Relaxed structures from a DFT study of one Pb atom on free-standing graphene with a divacancy whose 4 rim atoms are replaced by N

They can include metastable forms and reference structures, such as a clean host or a free molecule. Learned potentials proposed many of the starting structures, and made any amorphous part.

A slab (C66N4Pb), relaxed in r2SCAN+rVV10:
71
Lattice="14.7285 0 0 -7.3642 12.7552 0 0 0 14" pbc="T T F"
C 3.08 3.923 6.145
C 1.855 4.63 6.145
C 4.31 4.612 6.126
C 1.837 6.04 6.126
C 4.297 6.022 6.107
C 3.064 6.734 6.107
C 5.524 6.716 6.148
C 3.052 8.143 6.147
C 3.084 2.516 6.241
C 5.54 2.484 6.24
C 0.634 3.93 6.241
C 5.538 3.9 6.182
C 6.765 4.597 6.214
C -0.621 6.041 6.241
C 6.755 6.009 6.2
C 0.606 6.747 6.182
C 5.505 8.125 6.185
C 0.596 8.159 6.213
C 4.281 8.832 6.184
C 1.824 8.855 6.198
C 6.746 0.356 6.328
C 4.307 1.792 6.274
C 6.767 1.77 6.294
C 8.009 2.47 6.319
C 7.998 3.885 6.288
C -0.604 4.627 6.275
C 9.228 4.583 6.325
C -3.067 6.021 6.33
C 9.214 6.008 6.309
C -1.853 6.747 6.296
C 7.982 6.714 6.266
C 10.428 6.734 6.337
C 7.965 8.128 6.309
C -1.868 8.172 6.32
C 6.726 8.825 6.284
C -0.637 8.87 6.287
C 4.277 10.239 6.283
C -0.647 10.285 6.323
C 1.821 10.271 6.264
C 0.594 10.985 6.307
C 3.054 10.963 6.307
C 0.615 12.399 6.335
C 9.221 0.341 6.367
C 4.28 0.38 6.359
C 1.88 1.813 6.388
C 9.244 1.759 6.384
C 10.494 2.444 6.434
C 0.628 2.536 6.389
C -1.813 3.898 6.361
C 10.462 3.869 6.382
C 11.678 4.598 6.357
C -4.317 8.158 6.369
C -3.101 8.887 6.384
C 9.174 8.857 6.385
C 6.733 10.219 6.429
C -3.133 10.312 6.433
C 5.481 10.942 6.428
C -1.883 10.996 6.38
C -1.86 12.414 6.355
C 3.081 12.375 6.383
C 11.711 0.28 6.502
C 11.745 1.723 6.514
C 12.977 2.472 6.484
C -5.615 10.284 6.502
C -4.383 11.034 6.513
C -4.35 12.476 6.483
N 1.878 0.465 6.558
N -0.539 1.86 6.559
N 7.901 10.896 6.585
N 5.484 12.292 6.585
Pb 0.005 0.011 7.893
